Relaxed structures from a DFT study of Pt on Si's site at the 30° Shockley partial in Si (Fd-3m)

They can include metastable forms and reference structures, such as a clean host or a free molecule. Learned potentials proposed many of the starting structures, and made any amorphous part.

The defect in the perfect supercell (PtSi575, charge -1, net moment 1 μB), relaxed in r2SCAN:
576
Lattice="20.0042 -18.8602 0 20.0042 18.8602 0 0 0 15.3993" pbc="T T T"
Si 22.222 -15.721 -0.001
Si 22.228 -13.363 0.002
Si 24.451 -12.574 0.005
Si 17.784 -10.218 0
Si 24.456 -10.217 0.006
Si 20.007 -9.431 0.003
Si 26.678 -9.428 0.009
Si 13.337 -7.073 0
Si 20.008 -7.074 0.003
Si 26.662 -7.072 0.015
Si 15.56 -6.288 0.002
Si 22.23 -6.287 0.004
Si 28.881 -6.287 0.019
Si 8.888 -3.928 -0.001
Si 15.559 -3.93 0.002
Si 22.228 -3.93 0.002
Si 11.112 -3.143 0.001
Si 17.782 -3.146 0.003
Si 24.45 -3.144 -0.001
Si 11.112 -0.786 0.003
Si 17.782 -0.789 0.004
Si 6.664 -0.001 0
Si 13.335 -0.001 0.005
Si 20.005 -0.002 0.002
Si 6.666 2.355 0.003
Si 13.336 2.356 0.008
Si 20.004 2.356 0.003
Si 8.888 3.14 0.006
Si 15.561 3.137 0.008
Si 22.227 3.143 0
Si 8.89 5.495 0.009
Si 15.562 5.492 0.013
Si 22.226 5.501 0.001
Si 11.111 6.277 0.015
Si 17.783 6.283 0.006
Si 11.124 8.629 0.022
Si 17.781 8.64 0.006
Si 20.003 9.428 0.002
Si 20.001 11.786 -0.002
Si 13.376 9.311 0.081
Si 18.888 -15.722 1.92
Si 18.893 -13.364 1.923
Si 25.562 -13.361 1.93
Si 14.447 -12.575 1.92
Si 21.116 -12.576 1.926
Si 14.449 -10.218 1.923
Si 21.119 -10.218 1.928
Si 27.787 -10.218 1.935
Si 10.002 -9.429 1.921
Si 16.672 -9.432 1.925
Si 23.342 -9.431 1.931
Si 10.002 -7.071 1.923
Si 16.672 -7.074 1.927
Si 23.335 -7.073 1.935
Si 30.007 -7.078 1.934
Si 12.225 -6.287 1.924
Si 18.895 -6.289 1.928
Si 25.555 -6.287 1.937
Si 32.241 -6.339 1.887
Si 32.222 -3.972 1.856
Si 5.552 -3.928 1.921
Si 12.224 -3.929 1.926
Si 18.894 -3.931 1.928
Si 25.562 -3.929 1.924
Si 34.436 -3.165 1.894
Si 7.775 -3.143 1.924
Si 14.447 -3.144 1.928
Si 21.116 -3.145 1.927
Si 27.785 -3.144 1.915
Si 1.103 -0.791 1.917
Si 7.776 -0.787 1.926
Si 14.447 -0.787 1.93
Si 21.116 -0.787 1.927
Si 27.784 -0.786 1.918
Si 34.443 -0.803 1.903
Si 3.326 -0.003 1.922
Si 10 -0.002 1.929
Si 16.671 -0.004 1.93
Si 23.338 0 1.923
Si 30.008 -0.007 1.9
Si 36.664 -0.011 1.911
Si 36.67 2.349 1.916
Si 3.331 2.355 1.924
Si 10.001 2.354 1.931
Si 16.671 2.352 1.934
Si 23.337 2.357 1.924
Si 30.006 2.353 1.911
Si 5.554 3.142 1.927
Si 12.224 3.137 1.936
Si 18.893 3.141 1.929
Si 25.56 3.145 1.92
Si 32.228 3.14 1.913
Si 12.227 5.492 1.941
Si 18.893 5.498 1.931
Si 25.56 5.502 1.922
Si 32.229 5.498 1.918
Si 7.78 6.285 1.933
Si 21.115 6.286 1.926
Si 27.782 6.29 1.919
Si 21.114 8.644 1.926
Si 27.783 8.647 1.921
Si 10.006 9.425 1.939
Si 16.674 9.419 1.937
Si 23.336 9.431 1.923
Si 16.657 11.779 1.912
Si 23.335 11.788 1.922
Si 18.882 12.564 1.922
Si 25.558 12.576 1.921
Si 18.872 14.922 1.906
Si 21.098 15.711 1.914
Si 14.465 6.233 1.966
Si 14.478 8.57 1.991
Si 20.001 -16.506 3.845
Si 22.224 -15.719 3.849
Si 15.559 -13.364 3.845
Si 17.781 -12.576 3.848
Si 11.114 -10.216 3.846
Si 17.784 -10.218 3.85
Si 13.337 -9.43 3.848
Si 13.337 -7.073 3.85
Si 8.89 -6.285 3.847
Si 8.888 -3.928 3.849
Si 28.896 -3.934 3.839
Si 35.551 -3.939 3.826
Si 31.125 -3.167 3.796
Si 4.437 -3.144 3.845
Si 24.451 -3.144 3.848
Si 4.441 -0.786 3.847
Si 24.45 -0.786 3.848
Si 31.117 -0.803 3.822
Si 37.779 -0.793 3.838
Si 26.673 0.001 3.843
Si 33.337 -0.01 3.83
Si 33.338 2.35 3.837
Si 26.672 2.358 3.844
Si 22.226 3.143 3.849
Si 28.895 3.144 3.836
Si 35.56 3.138 3.841
Si 28.894 5.502 3.842
Si 24.448 6.289 3.846
Si 31.118 6.287 3.842
Si 24.448 8.646 3.848
Si 26.67 9.436 3.844
Si 13.329 11.78 3.849
Si 20 11.786 3.847
Si 26.671 11.792 3.845
Si 15.552 12.563 3.841
Si 22.222 12.573 3.847
Si 22.217 14.93 3.841
Si 17.77 15.709 3.836
Si 19.997 18.856 3.843
Si 22.228 -13.361 3.852
Si 24.45 -12.574 3.855
Si 24.453 -10.216 3.857
Si 20.007 -9.432 3.853
Si 26.676 -9.431 3.859
Si 20.004 -7.075 3.855
Si 26.676 -7.073 3.858
Si 15.56 -6.288 3.852
Si 22.226 -6.288 3.858
Si 28.901 -6.293 3.86
Si 15.558 -3.93 3.853
Si 22.228 -3.931 3.852
Si 11.112 -3.144 3.851
Si 17.781 -3.146 3.853
Si 11.112 -0.787 3.854
Si 17.781 -0.789 3.855
Si 6.664 0 3.85
Si 13.335 -0.003 3.856
Si 20.004 -0.002 3.852
Si 6.667 2.357 3.853
Si 13.337 2.353 3.861
Si 20.004 2.355 3.854
Si 8.89 3.143 3.856
Si 15.566 3.12 3.872
Si 8.892 5.501 3.859
Si 15.571 5.468 3.884
Si 22.226 5.501 3.85
Si 11.116 6.285 3.864
Si 17.784 6.281 3.859
Si 11.115 8.642 3.866
Si 17.786 8.64 3.86
Si 13.341 9.421 3.872
Si 20.006 9.428 3.854
Si 32.224 -3.934 5.74
Si 30.009 -0.005 5.748
Si 18.891 -15.719 5.771
Si 18.894 -13.361 5.773
Si 25.564 -13.358 5.78
Si 14.448 -12.575 5.769
Si 21.117 -12.574 5.777
Si 14.449 -10.217 5.772
Si 21.12 -10.217 5.778
Si 27.789 -10.213 5.787
Si 10.002 -9.428 5.77
Si 16.672 -9.432 5.775
Si 23.343 -9.43 5.782
Si 10.002 -7.071 5.772
Si 16.671 -7.074 5.777
Si 23.344 -7.072 5.782
Si 30.01 -7.069 5.791
Si 12.225 -6.286 5.774
Si 18.893 -6.29 5.779
Si 25.568 -6.287 5.784
Si 32.235 -6.292 5.784
Si 5.552 -3.927 5.77
Si 12.223 -3.929 5.776
Si 18.893 -3.932 5.777
Si 25.564 -3.93 5.772
Si 7.776 -3.142 5.773
Si 14.447 -3.145 5.779
Si 21.115 -3.145 5.776
Si 27.788 -3.146 5.766
Si 34.448 -3.149 5.755
Si 1.107 -0.787 5.769
Si 7.777 -0.784 5.775
Si 14.447 -0.788 5.782
Si 21.115 -0.788 5.776
Si 27.784 -0.787 5.766
Si 34.447 -0.791 5.758
Si 3.33 0 5.772
Si 10.001 0.001 5.778
Si 16.673 -0.01 5.786
Si 23.337 0 5.771
Si 36.67 -0.004 5.764
Si 16.675 2.344 5.794
Si 3.333 2.358 5.774
Si 10.002 2.359 5.782
Si 23.337 2.358 5.772
Si 30.006 2.355 5.758
Si 36.672 2.354 5.767
Si 5.556 3.145 5.778
Si 12.225 3.145 5.785
Si 18.894 3.14 5.781
Si 25.559 3.146 5.768
Si 32.228 3.142 5.762
Si 12.226 5.502 5.79
Si 18.895 5.498 5.783
Si 25.56 5.504 5.77
Si 32.229 5.5 5.767
Si 7.782 6.289 5.784
Si 14.45 6.286 5.793
Si 21.116 6.286 5.777
Si 27.78 6.297 5.762
Si 14.445 8.646 5.803
Si 21.117 8.644 5.778
Si 27.782 8.652 5.767
Si 10.008 9.433 5.792
Si 16.669 9.429 5.782
Si 23.339 9.432 5.774
Si 16.664 11.787 5.771
Si 23.34 11.789 5.77
Si 18.888 12.571 5.772
Si 25.561 12.576 5.771
Si 18.886 14.929 5.763
Si 21.109 15.715 5.767
Si 20.004 -16.503 7.696
Si 22.227 -15.715 7.7
Si 15.56 -13.359 7.695
Si 22.231 -13.358 7.702
Si 17.783 -12.574 7.698
Si 24.454 -12.57 7.706
Si 11.114 -10.214 7.695
Si 17.785 -10.216 7.7
Si 24.458 -10.212 7.708
Si 13.337 -9.43 7.697
Si 20.009 -9.431 7.704
Si 26.681 -9.425 7.714
Si 13.336 -7.073 7.699
Si 20.009 -7.074 7.704
Si 26.685 -7.067 7.712
Si 8.89 -6.285 7.698
Si 15.559 -6.288 7.702
Si 22.233 -6.288 7.706
Si 28.911 -6.284 7.725
Si 8.888 -3.927 7.699
Si 15.559 -3.931 7.703
Si 22.227 -3.93 7.699
Si 28.897 -3.926 7.694
Si 35.558 -3.928 7.685
Si 4.442 -3.141 7.696
Si 11.111 -3.142 7.701
Si 17.783 -3.15 7.704
Si 24.448 -3.143 7.695
Si 31.119 -3.139 7.667
Si 4.444 -0.784 7.698
Si 11.112 -0.784 7.704
Si 17.785 -0.795 7.707
Si 24.448 -0.785 7.695
Si 31.114 -0.78 7.678
Si 37.783 -0.787 7.69
Si -0.003 0 7.694
Si 6.667 0.003 7.701
Si 13.335 0.002 7.706
Si 20.005 -0.003 7.702
Si 26.67 0.003 7.689
Si 33.339 0.001 7.684
Si 6.669 2.361 7.703
Si 13.335 2.36 7.711
Si 20.006 2.355 7.704
Si 26.67 2.362 7.691
Si 33.339 2.358 7.688
Si 8.892 3.148 7.707
Si 15.559 3.146 7.712
Si 22.228 3.143 7.7
Si 35.562 3.143 7.692
Si 28.888 3.163 7.673
Si 8.895 5.507 7.711
Si 15.557 5.506 7.72
Si 22.228 5.5 7.701
Si 28.89 5.515 7.684
Si 11.117 6.295 7.716
Si 17.782 6.287 7.706
Si 24.45 6.289 7.697
Si 31.117 6.289 7.691
Si 17.779 8.645 7.707
Si 24.45 8.646 7.698
Si 11.117 8.655 7.724
Si 13.339 9.441 7.73
Si 20.003 9.431 7.702
Si 26.672 9.433 7.696
Si 13.331 11.8 7.729
Si 20.009 11.789 7.693
Si 26.671 11.79 7.697
Si 15.557 12.574 7.699
Si 22.229 12.574 7.694
Si 22.224 14.932 7.693
Si 17.777 15.716 7.689
Si 18.893 -15.715 9.621
Si 18.896 -13.358 9.623
Si 25.568 -13.353 9.631
Si 14.449 -12.572 9.62
Si 21.12 -12.572 9.627
Si 14.45 -10.215 9.622
Si 21.124 -10.214 9.629
Si 27.798 -10.204 9.64
Si 10.003 -9.429 9.621
Si 16.673 -9.43 9.625
Si 23.348 -9.427 9.633
Si 10.002 -7.072 9.623
Si 16.672 -7.073 9.626
Si 23.35 -7.07 9.632
Si 12.224 -6.287 9.624
Si 18.896 -6.29 9.628
Si 25.575 -6.284 9.639
Si 5.553 -3.927 9.622
Si 12.224 -3.929 9.626
Si 18.895 -3.933 9.628
Si 25.559 -3.926 9.619
Si 32.22 -3.909 9.599
Si 7.777 -3.141 9.624
Si 14.447 -3.144 9.627
Si 21.117 -3.145 9.626
Si 27.777 -3.137 9.615
Si 34.448 -3.139 9.609
Si 1.11 -0.784 9.62
Si 7.778 -0.783 9.626
Si 14.447 -0.787 9.629
Si 21.117 -0.788 9.626
Si 27.78 -0.777 9.613
Si 34.449 -0.783 9.61
Si 3.332 0.003 9.623
Si 10.001 0.004 9.629
Si 16.671 -0.004 9.629
Si 23.339 0 9.622
Si 29.988 0.048 9.578
Si 36.672 0.001 9.615
Si 3.336 2.361 9.625
Si 10.003 2.363 9.632
Si 16.671 2.353 9.631
Si 23.339 2.357 9.623
Si 29.994 2.392 9.594
Si 36.675 2.359 9.617
Si 5.559 3.149 9.628
Si 18.894 3.142 9.628
Si 25.561 3.145 9.619
Si 32.227 3.149 9.611
Si 12.225 3.152 9.636
Si 12.226 5.513 9.643
Si 18.893 5.499 9.629
Si 25.561 5.503 9.621
Si 32.23 5.505 9.616
Si 7.787 6.297 9.636
Si 14.447 6.303 9.645
Si 21.116 6.287 9.625
Si 27.783 6.29 9.617
Si 21.115 8.644 9.626
Si 27.783 8.647 9.62
Si 16.669 9.434 9.632
Si 23.337 9.431 9.623
Si 16.682 11.79 9.616
Si 23.337 11.789 9.622
Si 18.901 12.574 9.617
Si 25.559 12.576 9.622
Si 18.89 14.932 9.616
Si 21.112 15.718 9.618
Si 30.02 -9.411 9.653
Si 30.027 -7.051 9.662
Si 32.252 -6.267 9.682
Si 14.44 8.668 9.666
Si 20.001 -18.858 11.544
Si 20.005 -16.501 11.546
Si 22.228 -15.713 11.549
Si 15.561 -13.356 11.545
Si 17.784 -12.572 11.548
Si 11.114 -10.215 11.546
Si 13.337 -9.43 11.548
Si 13.337 -7.073 11.549
Si 8.89 -6.286 11.548
Si 8.889 -3.928 11.549
Si 28.893 -3.911 11.535
Si 35.56 -3.927 11.535
Si 4.441 -3.142 11.547
Si 24.451 -3.143 11.548
Si 31.076 -3.031 11.461
Si 4.444 -0.784 11.548
Si 24.45 -0.785 11.547
Si 37.784 -0.785 11.541
Si 31.093 -0.704 11.496
Si 26.672 0.004 11.542
Si 33.337 0.011 11.532
Si 26.671 2.361 11.543
Si 33.342 2.364 11.537
Si 22.227 3.143 11.549
Si 28.893 3.149 11.538
Si 35.564 3.148 11.542
Si 22.227 5.501 11.55
Si 28.894 5.505 11.543
Si 24.449 6.288 11.546
Si 31.118 6.288 11.543
Si 24.449 8.646 11.547
Si 26.671 9.432 11.546
Si 20.002 11.787 11.548
Si 26.671 11.79 11.547
Si 15.577 12.577 11.54
Si 22.224 12.573 11.547
Si 22.221 14.931 11.545
Si 17.776 15.719 11.538
Si 22.233 -13.355 11.552
Si 24.457 -12.566 11.556
Si 17.786 -10.215 11.55
Si 24.466 -10.207 11.559
Si 20.009 -9.43 11.553
Si 26.691 -9.416 11.567
Si 20.009 -7.074 11.553
Si 26.704 -7.058 11.566
Si 15.56 -6.288 11.551
Si 22.231 -6.287 11.554
Si 28.94 -6.269 11.605
Si 15.559 -3.93 11.552
Si 22.229 -3.929 11.551
Si 11.112 -3.143 11.55
Si 17.782 -3.146 11.552
Si 11.113 -0.786 11.552
Si 17.783 -0.789 11.553
Si 6.667 0.004 11.551
Si 13.335 0 11.554
Si 20.005 -0.002 11.551
Si 6.671 2.363 11.553
Si 13.336 2.357 11.557
Si 20.005 2.356 11.552
Si 15.56 3.139 11.555
Si 8.894 3.153 11.557
Si 8.9 5.514 11.562
Si 15.561 5.495 11.559
Si 11.121 6.313 11.569
Si 17.782 6.285 11.554
Si 17.781 8.643 11.555
Si 11.13 8.677 11.586
Si 20.003 9.429 11.55
Si 13.343 9.496 11.602
Si 13.348 11.872 11.653
Si 32.142 -3.918 13.295
Si 34.392 -3.165 13.431
Si 18.89 -15.718 13.471
Si 18.895 -13.36 13.473
Si 25.57 -13.352 13.48
Si 14.448 -12.574 13.47
Si 21.118 -12.573 13.476
Si 14.449 -10.216 13.473
Si 21.122 -10.216 13.478
Si 27.814 -10.195 13.491
Si 10.002 -9.429 13.471
Si 16.672 -9.431 13.475
Si 23.345 -9.428 13.481
Si 30.039 -9.372 13.512
Si 10.002 -7.072 13.473
Si 16.672 -7.073 13.476
Si 23.345 -7.07 13.478
Si 30.09 -7 13.546
Si 12.225 -6.287 13.474
Si 18.895 -6.288 13.477
Si 25.568 -6.285 13.481
Si 5.553 -3.928 13.472
Si 12.224 -3.929 13.475
Si 18.894 -3.931 13.477
Si 25.563 -3.927 13.473
Si 7.776 -3.143 13.473
Si 14.447 -3.144 13.477
Si 21.117 -3.145 13.476
Si 27.784 -3.14 13.467
Si 1.107 -0.788 13.469
Si 7.778 -0.785 13.475
Si 14.447 -0.787 13.478
Si 21.116 -0.787 13.476
Si 27.782 -0.782 13.467
Si 34.44 -0.801 13.454
Si 3.33 0.001 13.472
Si 10.001 0.001 13.477
Si 16.671 -0.004 13.478
Si 23.339 0 13.473
Si 30.003 0.01 13.458
Si 36.662 -0.005 13.462
Si 3.335 2.359 13.474
Si 10.002 2.358 13.48
Si 16.671 2.353 13.48
Si 23.338 2.358 13.473
Si 30.002 2.364 13.466
Si 36.672 2.354 13.466
Si 5.558 3.149 13.477
Si 12.225 3.145 13.482
Si 18.893 3.141 13.477
Si 25.561 3.145 13.47
Si 32.228 3.144 13.464
Si 12.227 5.502 13.487
Si 18.893 5.499 13.479
Si 25.56 5.503 13.471
Si 32.229 5.501 13.468
Si 7.789 6.302 13.486
Si 14.454 6.279 13.484
Si 21.115 6.286 13.475
Si 27.782 6.29 13.469
Si 14.451 8.632 13.497
Si 21.115 8.644 13.475
Si 27.783 8.647 13.471
Si 16.67 9.425 13.481
Si 23.337 9.431 13.473
Si 16.665 11.783 13.474
Si 23.336 11.788 13.472
Si 18.886 12.567 13.473
Si 25.558 12.574 13.472
Si 18.881 14.926 13.465
Si 21.105 15.714 13.469
Pt 32.285 -6.217 13.575
Si 31.122 -3.176 15.315
Si 19.998 -16.511 15.395
Si 15.559 -13.363 15.395
Si 17.782 -12.575 15.397
Si 11.114 -10.215 15.396
Si 13.337 -9.43 15.397
Si 8.889 -6.286 15.397
Si 35.511 -3.971 15.356
Si 28.893 -3.931 15.391
Si 4.438 -3.144 15.396
Si 4.441 -0.787 15.397
Si 24.45 -0.786 15.398
Si 31.115 -0.807 15.373
Si 37.769 -0.805 15.385
Si 26.672 0.002 15.393
Si 33.333 -0.01 15.379
Si 33.337 2.349 15.387
Si 26.671 2.359 15.395
Si 28.893 3.149 15.391
Si 35.559 3.139 15.391
Si 28.893 5.505 15.394
Si 24.448 6.288 15.397
Si 31.118 6.287 15.393
Si 24.448 8.646 15.397
Si 26.671 9.432 15.396
Si 13.312 11.606 15.379
Si 26.67 11.79 15.397
Si 15.504 12.522 15.384
Si 22.222 12.572 15.397
Si 22.22 14.93 15.393
Si 17.738 15.692 15.378
Si 19.989 18.849 15.392
